Relaxed structures from a DFT study of F on O's site in amorphous InGaZnO4

They can include metastable forms and reference structures, such as a clean host or a free molecule. Learned potentials proposed many of the starting structures, and made any amorphous part.

A periodic cell (1 F, 24 Ga, 24 In, 95 O and 24 Zn atoms, charge +1), relaxed in r2SCAN:
168
Lattice="12.9591 0 0 0 12.9591 0 0 0 12.9591" pbc="T T T"
O 7.575 0.462 0.153
O 10.436 0.624 0.238
Zn 1.236 10.174 0.232
O 3.357 5.742 0.305
In 5.384 6.171 0.407
Zn 11.351 9.825 0.461
In 10.238 2.659 0.584
Zn 8.809 8.245 0.816
In 12.078 6.913 0.882
O 0.469 0.944 1.111
O 7.609 6.79 1.111
Zn 11.864 12.726 1.108
O 2.835 9.67 1.167
O 9.539 4.497 1.277
O 12.681 10.971 1.3
O 10.567 8.348 1.449
O 6.68 2.585 1.554
In 2.517 4.274 1.562
In 4.382 11.057 1.592
O 3.523 12.941 1.622
O 6.122 9.594 1.701
O 8.964 11.417 1.697
Ga 7.115 0.844 1.912
O 4.02 2.955 2.038
Zn 1.672 12.671 2.084
O 0.851 7.032 2.203
O 5.709 5.396 2.339
O 0.635 3.948 2.405
Ga 7.375 10.826 2.359
O 6.194 12.29 2.464
O 10.955 2.521 2.592
In 2.339 8.342 2.645
Ga 5.633 3.546 2.715
Ga 3.685 1.356 2.843
O 11.533 5.984 2.868
Ga 7.531 6.216 2.883
O 8.504 0.974 3.118
In 12.892 2.03 3.062
O 4.215 7.63 3.079
Ga 0.422 5.574 3.243
Ga 12.617 10.952 3.242
Zn 9.864 12.507 3.211
O 11.745 12.598 3.154
In 10.196 4.342 3.289
O 1.466 11.228 3.328
O 1.939 1.294 3.482
O 2.824 5.212 3.544
F 8.986 7.397 3.464
Zn 10.898 7.845 3.47
O 8.207 4.756 3.788
O 4.236 10.711 3.81
Ga 4.55 5.964 3.899
In 5.538 9.029 3.862
O 11.95 9.41 3.946
O 7.399 10.014 3.981
O 5.078 1.36 4.082
O 6.533 7.082 4.213
Zn 5.128 12.362 4.443
O 5.374 4.153 4.495
O 1.98 8.877 4.646
Ga 2.457 10.817 4.908
In 8.049 1.053 5.077
O 12.934 1.734 5.148
O 0.505 5.514 5.071
O 9.445 12.074 5.157
O 10.86 4.046 5.341
Ga 1.754 1.156 5.428
Zn 7.18 4.499 5.371
O 3.07 12.626 5.372
O 11.159 7.195 5.495
In 2.373 4.742 5.621
Zn 8.126 10.708 5.554
O 6.725 12.44 5.721
O 4.021 6.238 5.753
In 12.887 8.939 5.779
In 4.86 2.547 5.944
O 2.755 2.704 5.874
Ga 11.811 5.493 5.908
Ga 7.148 7.686 5.879
O 0.603 10.947 5.887
O 7.061 2.638 6.043
O 5.693 8.8 6.084
Zn 11.452 2.324 6.204
In 3.068 8.098 6.334
O 8.542 8.84 6.393
O 9.572 1.471 6.567
O 3.297 10.193 6.633
O 7.002 5.997 6.687
Ga 10.165 7.963 6.857
Ga 9.937 12.576 6.866
O 1.144 7.893 7.109
O 11.314 9.345 7.223
O 1.379 0.368 7.254
Ga 0.147 11.891 7.343
O 4.746 1.008 7.446
Ga 5.248 5.95 7.486
In 3.35 12.182 7.45
Ga 6.305 12.791 7.488
O 4.783 4.135 7.566
Zn 8.108 2.397 7.714
O 2.046 5.049 7.71
O 12.146 5.499 7.702
O 11.532 12.765 7.661
O 8.709 11.667 7.932
O 12.419 2.462 8.12
O 4.222 7.442 8.056
In 5.224 9.459 8.083
O 9.575 6.847 8.166
O 5.284 11.492 8.18
Zn 8.555 9.767 8.374
O 7.146 0.949 8.65
Zn 8.045 5.708 8.579
In 0.831 6.552 8.623
Zn 1.337 1.713 8.656
Ga 3.29 4.16 8.697
O 8.35 3.832 8.876
Ga 12.164 4.094 8.85
O 0.112 11.038 9.047
O 7.002 8.997 9.108
Zn 11.838 9.544 9.083
O 6.169 6.079 9.235
Zn 11.603 0.999 9.263
O 2.933 2.488 9.319
O 2.697 12.324 9.408
In 4.868 1.541 9.559
Zn 8.522 12.927 9.598
O 9.844 1.399 9.805
O 12.289 7.716 9.776
O 9.916 9.295 9.822
O 4.094 9.447 9.895
O 10.794 4.405 10.074
O 0.438 4.66 10.135
In 10.33 7.029 10.131
Ga 9.381 3.147 10.223
O 3.835 5.135 10.219
In 4.033 7.393 10.192
Ga 1.087 12.024 10.254
O 0.321 0.808 10.418
O 1.99 7.055 10.395
Zn 5.864 4.617 10.459
Zn 7.03 7.641 10.461
O 8.461 6.389 10.739
O 5.942 2.758 10.767
O 5.003 12.944 10.822
In 3.837 11.233 10.872
O 8.189 11.803 11.145
Ga 9.066 10.137 11.216
Zn 0.514 7.723 11.372
Ga 12.029 4.813 11.59
In 2.183 5.111 11.56
O 1.827 11.286 11.74
O 5.456 7.612 11.806
Zn 6.386 12.441 11.947
O 8.799 3.219 11.962
In 0.639 1.944 12.247
O 10.767 6.183 12.164
O 7.993 9.025 12.208
O 11.902 3.13 12.328
O 6.55 4.824 12.339
O 10.327 10.933 12.289
Zn 6.814 2.805 12.493
O 0.373 5.868 12.476
O 5.165 10.955 12.542
O 2.086 3.308 12.604
In 8.626 5.372 12.599
Zn 6.071 9.264 12.685
O 12.885 8.717 12.807
Ga 9.145 12.319 12.925

A periodic cell (1 F, 24 Ga, 24 In, 95 O and 24 Zn atoms, charge +1), relaxed in HSE06:
168
Lattice="12.9591 0 0 0 12.9591 0 0 0 12.9591" pbc="T T T"
O 7.553 0.465 0.159
Zn 1.245 10.165 0.223
O 10.417 0.627 0.266
O 3.373 5.72 0.286
In 5.393 6.148 0.384
Zn 11.376 9.826 0.449
In 10.259 2.662 0.577
Zn 8.821 8.235 0.822
In 12.101 6.92 0.872
O 0.46 0.957 1.121
O 7.621 6.773 1.1
Zn 11.859 12.734 1.133
O 2.821 9.677 1.203
O 9.545 4.482 1.263
O 12.697 10.973 1.298
O 10.594 8.338 1.426
In 2.531 4.278 1.55
O 6.671 2.589 1.565
In 4.366 11.057 1.598
O 3.512 12.934 1.638
O 6.091 9.609 1.713
O 8.922 11.424 1.702
Ga 7.114 0.853 1.92
O 4.016 2.955 2.03
Zn 1.662 12.682 2.111
O 0.861 7.041 2.205
O 5.702 5.412 2.328
O 0.661 3.963 2.392
Ga 7.339 10.839 2.366
O 6.177 12.308 2.467
O 10.986 2.544 2.577
Ga 5.62 3.563 2.702
In 2.338 8.346 2.668
Ga 3.685 1.361 2.841
O 11.545 5.98 2.848
Ga 7.529 6.237 2.877
O 8.488 0.973 3.141
In 12.914 2.069 3.062
O 4.203 7.644 3.114
Ga 0.432 5.58 3.232
Ga 12.61 10.937 3.234
Zn 9.833 12.485 3.224
O 11.71 12.556 3.152
In 10.206 4.347 3.271
F 8.971 7.469 3.417
O 1.446 11.244 3.357
O 1.943 1.309 3.483
O 2.835 5.208 3.539
Zn 10.906 7.836 3.463
O 8.241 4.809 3.79
O 4.229 10.717 3.815
Ga 4.545 5.972 3.9
In 5.521 9.041 3.88
O 11.966 9.394 3.957
O 7.362 10.036 3.988
O 5.054 1.367 4.094
O 6.534 7.098 4.206
Zn 5.13 12.367 4.444
O 5.38 4.16 4.48
O 1.979 8.881 4.656
Ga 2.45 10.819 4.918
In 8.04 1.048 5.09
O 12.943 1.733 5.132
O 0.512 5.496 5.056
O 9.436 12.057 5.171
O 10.875 4.04 5.317
Zn 7.185 4.5 5.348
Ga 1.762 1.166 5.428
O 3.059 12.627 5.387
O 11.143 7.167 5.489
In 2.381 4.752 5.616
Zn 8.146 10.679 5.551
O 6.72 12.465 5.73
O 4.009 6.251 5.752
In 12.894 8.951 5.791
In 4.86 2.553 5.941
O 2.763 2.72 5.862
Ga 11.821 5.481 5.894
Ga 7.145 7.685 5.874
O 0.612 10.937 5.923
O 7.056 2.642 6.034
O 5.703 8.803 6.093
Zn 11.456 2.316 6.192
In 3.064 8.102 6.345
O 8.55 8.819 6.393
O 9.564 1.458 6.554
O 3.292 10.186 6.632
O 7 6 6.675
Ga 10.171 7.936 6.855
Ga 9.934 12.572 6.869
O 1.144 7.88 7.099
O 11.32 9.312 7.225
O 1.382 0.377 7.258
Ga 0.149 11.908 7.352
In 3.344 12.173 7.448
O 4.737 1.024 7.463
Ga 5.26 5.954 7.49
Ga 6.28 12.809 7.487
O 4.775 4.149 7.553
O 11.536 12.783 7.64
Zn 8.096 2.388 7.712
O 2.046 5.054 7.702
O 12.153 5.487 7.688
O 8.749 11.644 7.95
O 12.422 2.467 8.129
O 4.239 7.445 8.059
In 5.238 9.458 8.087
O 5.272 11.486 8.14
O 9.579 6.855 8.188
Zn 8.569 9.749 8.389
O 7.159 0.93 8.639
Zn 8.062 5.689 8.571
In 0.825 6.547 8.612
Zn 1.335 1.718 8.662
Ga 3.29 4.17 8.686
Ga 12.166 4.098 8.85
O 8.375 3.817 8.872
O 7.002 8.997 9.113
Zn 11.835 9.544 9.082
O 0.086 11.063 9.058
O 6.191 6.06 9.227
Zn 11.61 0.998 9.26
O 2.933 2.502 9.314
O 2.692 12.306 9.398
In 4.836 1.534 9.575
Zn 8.531 12.911 9.593
O 9.853 1.385 9.817
O 12.282 7.707 9.765
O 9.916 9.295 9.857
O 4.108 9.448 9.892
O 10.807 4.38 10.078
O 0.438 4.675 10.128
In 10.325 7.049 10.148
Ga 9.395 3.131 10.222
O 3.83 5.147 10.208
In 4.019 7.404 10.187
Ga 1.089 12.027 10.256
O 0.334 0.809 10.44
O 1.99 7.051 10.376
Zn 5.85 4.605 10.458
Zn 7.021 7.62 10.452
O 5.918 2.744 10.765
O 8.474 6.401 10.766
O 5.003 12.919 10.797
In 3.831 11.223 10.867
Ga 9.062 10.142 11.244
O 8.189 11.805 11.161
Zn 0.502 7.699 11.355
Ga 12.035 4.813 11.584
In 2.186 5.109 11.551
O 1.836 11.268 11.723
O 5.442 7.602 11.802
Zn 6.374 12.425 11.948
O 8.81 3.214 11.957
O 10.787 6.183 12.152
O 7.988 9.041 12.236
In 0.641 1.947 12.263
O 11.916 3.134 12.331
O 6.561 4.814 12.329
O 10.315 10.939 12.315
Zn 6.826 2.793 12.483
O 0.384 5.866 12.47
O 5.141 10.949 12.545
O 2.079 3.313 12.593
In 8.632 5.356 12.596
Zn 6.062 9.261 12.694
O 12.899 8.712 12.789
Ga 9.13 12.328 12.939

A periodic cell (1 F, 24 Ga, 24 In, 95 O and 24 Zn atoms, charge -1), relaxed in r2SCAN:
168
Lattice="12.9591 0 0 0 12.9591 0 0 0 12.9591" pbc="T T T"
O 7.526 0.497 0.164
Zn 1.242 10.164 0.208
O 10.399 0.639 0.254
O 3.341 5.78 0.289
In 5.383 6.135 0.402
Zn 11.361 9.842 0.446
In 10.23 2.673 0.578
In 12.091 6.933 0.87
Zn 8.81 8.199 0.933
O 0.427 0.943 1.082
O 7.579 6.739 1.093
Zn 11.808 12.726 1.142
O 2.806 9.655 1.181
O 9.526 4.498 1.299
O 12.7 10.989 1.299
In 2.49 4.329 1.534
O 10.604 8.368 1.456
O 6.657 2.59 1.564
In 4.376 11.014 1.569
O 3.482 12.898 1.567
O 6.113 9.584 1.71
O 8.93 11.461 1.728
Ga 7.098 0.859 1.943
O 3.983 2.978 1.912
Zn 1.629 12.647 2.044
O 0.856 7.036 2.198
O 5.693 5.336 2.329
O 0.621 3.986 2.382
Ga 7.348 10.823 2.352
O 6.167 12.291 2.454
O 10.955 2.513 2.58
Ga 3.641 1.378 2.704
In 2.375 8.307 2.664
Ga 5.563 3.474 2.754
O 11.535 5.974 2.858
Ga 7.497 6.132 2.857
In 12.902 2.074 3.023
O 4.269 7.628 3.057
O 8.476 0.987 3.164
Ga 12.601 10.928 3.247
O 11.68 12.544 3.172
In 10.207 4.328 3.308
Ga 0.418 5.596 3.256
F 8.981 7.375 3.29
O 1.439 11.253 3.34
Zn 9.805 12.494 3.305
O 1.929 1.315 3.403
O 2.827 5.234 3.523
Zn 10.899 7.814 3.477
O 8.221 4.723 3.806
O 4.253 10.682 3.776
O 5.042 1.489 3.93
Ga 4.575 5.967 3.9
In 5.586 8.994 3.932
O 11.924 9.396 3.953
O 7.478 9.982 3.964
O 6.565 7.023 4.207
Zn 5.016 12.452 4.369
O 5.343 4.165 4.509
O 1.982 8.862 4.636
Ga 2.467 10.788 4.862
In 8.04 1.118 5.136
O 0.018 1.788 5.093
O 0.51 5.528 5.08
O 10.9 4.005 5.344
O 9.328 12.143 5.274
O 3.081 12.659 5.283
Ga 1.785 1.196 5.359
Zn 7.165 4.504 5.378
O 11.137 7.176 5.487
Zn 7.773 10.927 5.522
In 2.394 4.775 5.62
O 6.519 12.673 5.626
O 3.99 6.288 5.732
O 2.776 2.732 5.827
Ga 7.434 7.623 5.827
Ga 11.801 5.486 5.913
In 12.719 8.927 5.85
O 0.567 10.897 5.896
In 4.872 2.523 5.957
O 7.032 2.682 6.095
O 5.904 8.708 6.097
Zn 11.501 2.227 6.247
In 3.048 8.169 6.38
O 3.352 10.253 6.516
O 9.52 1.509 6.647
O 6.978 5.939 6.689
Ga 9.801 7.881 6.685
Ga 9.964 12.612 6.955
O 1.105 7.982 7.134
O 1.444 0.41 7.183
O 10.993 9.276 7.16
O 11.687 0.15 7.307
O 7.34 10.853 7.333
Ga 0.156 11.982 7.259
O 4.766 0.991 7.449
Ga 5.238 5.996 7.417
In 3.337 12.215 7.397
O 4.76 4.172 7.537
Ga 6.348 12.518 7.522
O 2.059 5.092 7.714
O 12.169 5.507 7.696
Zn 8.017 2.338 7.798
O 4.277 7.51 8.006
O 12.499 2.504 8.145
In 5.546 9.527 8.077
O 9.564 6.784 8.162
O 5.06 11.541 8.404
Zn 8.011 5.692 8.539
O 9.626 11.765 8.53
O 7.207 0.753 8.637
In 0.824 6.593 8.616
Zn 8.634 10.064 8.553
Zn 1.373 1.688 8.662
Ga 3.299 4.169 8.689
O 8.298 3.815 8.909
Ga 12.19 4.121 8.857
Zn 11.659 9.6 8.982
O 12.887 11.142 8.957
Zn 11.604 0.994 9.169
O 6.142 6.103 9.238
O 2.957 2.491 9.309
O 7.18 9.021 9.305
O 2.586 12.307 9.35
In 4.899 1.485 9.52
Zn 8.653 0.013 9.732
O 12.289 7.763 9.726
O 9.928 1.484 9.875
O 4.241 9.422 9.857
O 9.943 9.236 9.974
O 10.808 4.457 10.063
O 0.447 4.699 10.144
In 10.323 7.036 10.102
In 4.091 7.391 10.134
Ga 9.4 3.207 10.232
O 3.84 5.135 10.215
Ga 1.006 11.98 10.215
O 0.296 0.792 10.41
Zn 5.883 4.593 10.421
O 2.017 7.098 10.371
Zn 7.054 7.583 10.512
O 5.997 2.724 10.7
In 3.849 11.227 10.728
O 8.476 6.336 10.761
O 4.866 0.066 10.953
O 8.14 11.791 11.232
Zn 0.507 7.774 11.316
Ga 9.044 10.116 11.306
In 2.184 5.15 11.536
Ga 12.036 4.848 11.595
O 1.794 11.163 11.631
O 5.464 7.583 11.823
O 8.8 3.229 11.97
Zn 6.322 12.439 11.967
In 0.614 1.951 12.215
O 10.776 6.196 12.177
O 11.895 3.164 12.332
O 6.529 4.782 12.318
O 10.315 10.973 12.332
O 8.01 9.031 12.351
Zn 6.803 2.772 12.48
O 0.389 5.907 12.464
O 5.128 10.918 12.504
O 2.04 3.339 12.58
In 8.614 5.36 12.611
Zn 6.068 9.25 12.673
O 12.879 8.727 12.786
Ga 9.098 12.338 12.956

A periodic cell (1 F, 24 Ga, 24 In, 95 O and 24 Zn atoms, charge -1), relaxed in HSE06:
168
Lattice="12.9591 0 0 0 12.9591 0 0 0 12.9591" pbc="T T T"
Ga 9.086 12.343 0.013
O 7.508 0.5 0.17
Zn 1.251 10.156 0.197
O 10.383 0.642 0.28
O 3.36 5.756 0.271
In 5.394 6.115 0.38
Zn 11.385 9.84 0.441
In 10.254 2.675 0.569
In 12.114 6.938 0.857
Zn 8.822 8.194 0.935
O 0.421 0.956 1.092
O 7.596 6.721 1.085
O 2.792 9.664 1.214
Zn 11.807 12.733 1.164
O 9.538 4.481 1.284
O 12.717 10.991 1.298
O 10.628 8.353 1.435
In 2.508 4.332 1.525
O 6.65 2.591 1.575
In 4.361 11.016 1.576
O 3.475 12.895 1.587
O 6.082 9.597 1.718
O 8.888 11.468 1.735
O 3.983 2.977 1.911
Ga 7.098 0.863 1.95
Zn 1.623 12.661 2.071
O 0.867 7.042 2.197
O 5.689 5.354 2.318
O 0.649 3.999 2.369
Ga 7.31 10.833 2.36
O 6.15 12.308 2.457
O 10.987 2.537 2.564
Ga 3.645 1.382 2.71
Ga 5.556 3.494 2.74
In 2.374 8.312 2.681
O 11.546 5.971 2.842
Ga 7.494 6.157 2.855
In 12.925 2.111 3.024
O 4.257 7.641 3.088
O 8.461 0.986 3.184
Ga 0.426 5.601 3.244
Ga 12.594 10.914 3.24
O 11.646 12.501 3.168
In 10.216 4.332 3.291
F 8.964 7.444 3.267
Zn 9.776 12.472 3.317
O 1.935 1.332 3.404
O 1.418 11.272 3.369
O 2.841 5.227 3.519
Zn 10.902 7.808 3.469
O 8.251 4.773 3.803
O 4.246 10.687 3.783
Ga 4.573 5.975 3.902
O 5.021 1.488 3.95
In 5.567 9.004 3.95
O 11.94 9.381 3.959
O 7.439 9.997 3.969
O 6.56 7.035 4.202
Zn 5.01 12.454 4.377
O 5.351 4.17 4.493
O 1.987 8.866 4.64
Ga 2.455 10.788 4.87
In 8.028 1.106 5.147
O 0.025 1.781 5.079
O 0.519 5.507 5.062
O 10.915 4.005 5.321
O 9.319 12.136 5.288
O 3.069 12.661 5.296
Ga 1.791 1.204 5.36
Zn 7.168 4.502 5.356
O 11.138 7.161 5.486
Zn 7.772 10.923 5.533
In 2.403 4.782 5.614
O 6.516 12.675 5.638
O 3.98 6.297 5.732
O 2.782 2.744 5.82
Ga 7.426 7.623 5.825
Ga 11.815 5.478 5.9
In 12.713 8.934 5.86
O 0.556 10.886 5.925
In 4.872 2.524 5.958
O 7.028 2.681 6.082
O 5.903 8.708 6.105
Zn 11.508 2.225 6.236
In 3.042 8.175 6.388
O 3.325 10.251 6.517
O 9.515 1.503 6.633
O 6.973 5.937 6.676
Ga 9.812 7.858 6.688
Ga 9.963 12.618 6.957
O 1.101 7.965 7.118
O 1.443 0.411 7.186
O 10.997 9.254 7.163
O 11.683 0.153 7.309
O 7.336 10.846 7.343
Ga 0.154 11.99 7.268
Ga 5.242 5.999 7.415
In 3.334 12.212 7.393
O 4.763 1.001 7.461
O 4.751 4.183 7.525
Ga 6.347 12.512 7.527
O 2.056 5.096 7.704
O 12.179 5.495 7.682
Zn 8.011 2.332 7.791
O 4.28 7.508 8.008
In 5.563 9.524 8.084
O 12.502 2.507 8.153
O 9.564 6.786 8.18
O 5.05 11.527 8.366
Zn 8.019 5.673 8.518
O 9.63 11.756 8.521
O 7.224 0.739 8.622
In 0.819 6.591 8.603
Zn 8.631 10.06 8.562
Zn 1.375 1.692 8.662
Ga 3.296 4.18 8.678
O 8.314 3.802 8.906
Ga 12.196 4.125 8.857
Zn 11.65 9.607 8.985
O 12.88 11.158 8.968
Zn 11.615 0.998 9.176
O 6.159 6.087 9.229
O 2.957 2.506 9.301
O 7.178 9.014 9.312
O 2.59 12.295 9.342
In 4.87 1.482 9.526
Zn 8.664 0.004 9.728
O 12.278 7.753 9.715
O 9.937 1.476 9.881
O 4.256 9.421 9.86
O 9.942 9.243 10.002
O 10.821 4.436 10.064
O 0.449 4.711 10.139
In 10.315 7.051 10.113
In 4.075 7.402 10.128
Ga 9.412 3.198 10.229
O 3.833 5.147 10.204
Ga 1.015 11.986 10.214
O 0.315 0.794 10.432
Zn 5.87 4.583 10.421
O 2.016 7.095 10.351
Zn 7.044 7.559 10.5
O 5.971 2.713 10.696
In 3.843 11.216 10.726
O 8.491 6.351 10.794
O 4.878 0.036 10.917
O 8.148 11.795 11.245
Zn 0.493 7.752 11.298
Ga 9.043 10.121 11.333
In 2.188 5.147 11.529
Ga 12.045 4.848 11.588
O 1.805 11.153 11.616
O 5.451 7.573 11.819
O 8.813 3.225 11.965
Zn 6.315 12.422 11.971
In 0.621 1.954 12.231
O 10.801 6.195 12.165
O 11.912 3.165 12.329
O 6.54 4.771 12.311
O 8.004 9.054 12.38
O 10.305 10.975 12.362
Zn 6.816 2.759 12.469
O 0.402 5.904 12.457
O 5.106 10.915 12.51
O 2.039 3.343 12.571
In 8.62 5.344 12.612
Zn 6.057 9.247 12.681
O 12.894 8.722 12.77

A periodic cell (24 Ga, 24 In, 96 O and 24 Zn atoms), relaxed in r2SCAN:
168
Lattice="12.9591 0 0 0 12.9591 0 0 0 12.9591" pbc="T T T"
O 7.565 0.511 0.133
O 10.434 0.594 0.204
Zn 1.179 10.147 0.211
O 3.295 5.769 0.288
In 5.325 6.104 0.355
In 10.219 2.625 0.564
Zn 11.276 9.796 0.558
In 12.064 6.893 0.927
Zn 8.793 8.274 0.862
O 0.409 0.924 1.094
O 7.674 6.745 1.126
O 2.794 9.657 1.145
Zn 11.797 12.699 1.179
O 9.517 4.446 1.305
O 12.652 10.939 1.341
In 2.424 4.267 1.464
In 4.356 11.053 1.493
O 3.457 12.923 1.51
O 6.686 2.625 1.552
O 10.5 8.318 1.664
O 6.109 9.622 1.655
O 8.936 11.453 1.695
Ga 7.127 0.888 1.905
O 3.971 2.995 1.86
Zn 1.626 12.653 2.044
O 0.558 3.983 2.334
O 5.656 5.342 2.317
O 0.819 7.11 2.279
Ga 7.325 10.894 2.317
O 6.134 12.35 2.381
O 10.943 2.454 2.565
Ga 3.634 1.386 2.656
In 2.382 8.357 2.664
Ga 5.535 3.405 2.767
Ga 7.389 6.039 2.792
O 11.555 5.95 2.873
In 12.896 2.064 3.026
O 4.264 7.577 3.087
O 8.482 0.966 3.151
O 11.675 12.518 3.208
In 10.24 4.283 3.29
Ga 0.511 5.581 3.266
Ga 12.632 10.928 3.283
O 1.471 11.258 3.334
Zn 9.793 12.457 3.306
O 1.939 1.334 3.387
O 2.679 5.188 3.5
Zn 11.074 7.787 3.559
O 4.254 10.73 3.713
O 5.064 1.581 3.846
O 8.3 4.86 3.835
In 5.593 9.036 3.796
Ga 4.395 5.87 3.858
O 7.392 10.133 3.947
O 6.957 7.323 4.024
O 12.06 9.369 4.046
Zn 5.087 12.474 4.317
O 5.351 4.212 4.481
O 2.097 8.929 4.658
Ga 2.568 10.876 4.857
In 8.038 1.083 5.126
O 0.039 1.787 5.091
O 0.478 5.54 5.098
Ga 1.812 1.227 5.35
O 10.901 3.926 5.326
O 9.335 12.077 5.267
O 3.14 12.723 5.278
Zn 7.199 4.514 5.356
O 10.908 7.01 5.392
Zn 8.002 10.673 5.617
O 6.447 12.819 5.637
In 2.333 4.785 5.714
O 3.968 6.223 5.705
O 2.805 2.763 5.799
Ga 7.186 7.681 5.825
In 4.897 2.529 5.948
Ga 11.759 5.426 5.889
In 0.121 9.005 5.857
O 0.71 11.011 5.914
O 5.611 8.665 5.988
O 7.056 2.721 6.056
Zn 11.517 2.193 6.255
In 3.294 8.192 6.321
O 8.595 8.735 6.357
O 9.52 1.474 6.618
O 6.994 6.005 6.621
O 3.437 10.324 6.563
Ga 10.166 7.884 6.848
Ga 9.974 12.596 6.928
O 1.351 7.924 7.113
O 1.458 0.477 7.188
O 11.436 9.158 7.194
O 11.681 0.154 7.33
O 7.105 10.851 7.275
Ga 0.188 12.034 7.289
In 3.325 12.286 7.426
O 4.737 1.055 7.473
Ga 5.311 5.949 7.512
Ga 6.295 12.555 7.497
O 4.78 4.162 7.554
O 12.173 5.549 7.668
Zn 8.021 2.318 7.768
O 2.03 5.05 7.788
O 4.355 7.465 8.053
In 5.425 9.637 8.086
O 12.504 2.538 8.15
O 9.633 6.771 8.187
Zn 8.489 9.94 8.388
O 9.524 11.639 8.404
Zn 8.112 5.662 8.546
O 5.018 11.672 8.545
O 7.208 0.755 8.611
In 0.841 6.636 8.614
Zn 1.395 1.714 8.705
Ga 3.329 4.175 8.724
Ga 12.194 4.165 8.85
O 8.382 3.791 8.852
O 12.89 11.188 8.981
Zn 11.709 9.633 9.06
Zn 11.62 1.04 9.178
O 6.269 6.018 9.211
O 7.052 9.031 9.307
O 2.968 2.52 9.373
O 2.544 12.399 9.381
In 4.901 1.486 9.549
Zn 8.656 12.911 9.647
O 12.305 7.763 9.774
O 4.098 9.477 9.82
O 9.918 1.435 9.86
O 9.915 9.223 9.875
O 10.814 4.456 10.078
In 10.342 7.051 10.149
Ga 9.422 3.172 10.217
O 0.43 4.738 10.157
O 3.88 5.185 10.224
In 4.03 7.461 10.157
Ga 0.986 12.014 10.257
O 0.274 0.82 10.424
Zn 5.905 4.584 10.433
O 1.991 7.102 10.414
Zn 7.042 7.548 10.461
O 6.046 2.726 10.689
In 3.835 11.303 10.719
O 8.496 6.348 10.773
O 4.819 0.15 11.058
Ga 9.026 10.104 11.213
O 8.152 11.789 11.197
Zn 0.478 7.734 11.391
In 2.173 5.142 11.504
Ga 12.035 4.84 11.614
O 1.762 11.18 11.665
O 5.443 7.576 11.8
Zn 6.337 12.465 11.939
O 8.814 3.227 11.951
In 0.586 1.93 12.227
O 10.775 6.2 12.22
O 11.882 3.155 12.339
O 6.55 4.795 12.331
O 7.995 9.009 12.271
O 10.286 10.872 12.328
O 5.138 10.923 12.45
Zn 6.831 2.765 12.467
O 2.027 3.317 12.528
O 0.387 5.881 12.518
In 8.64 5.351 12.616
Zn 6.062 9.256 12.618
O 12.787 8.691 12.848
Ga 9.117 12.308 12.911
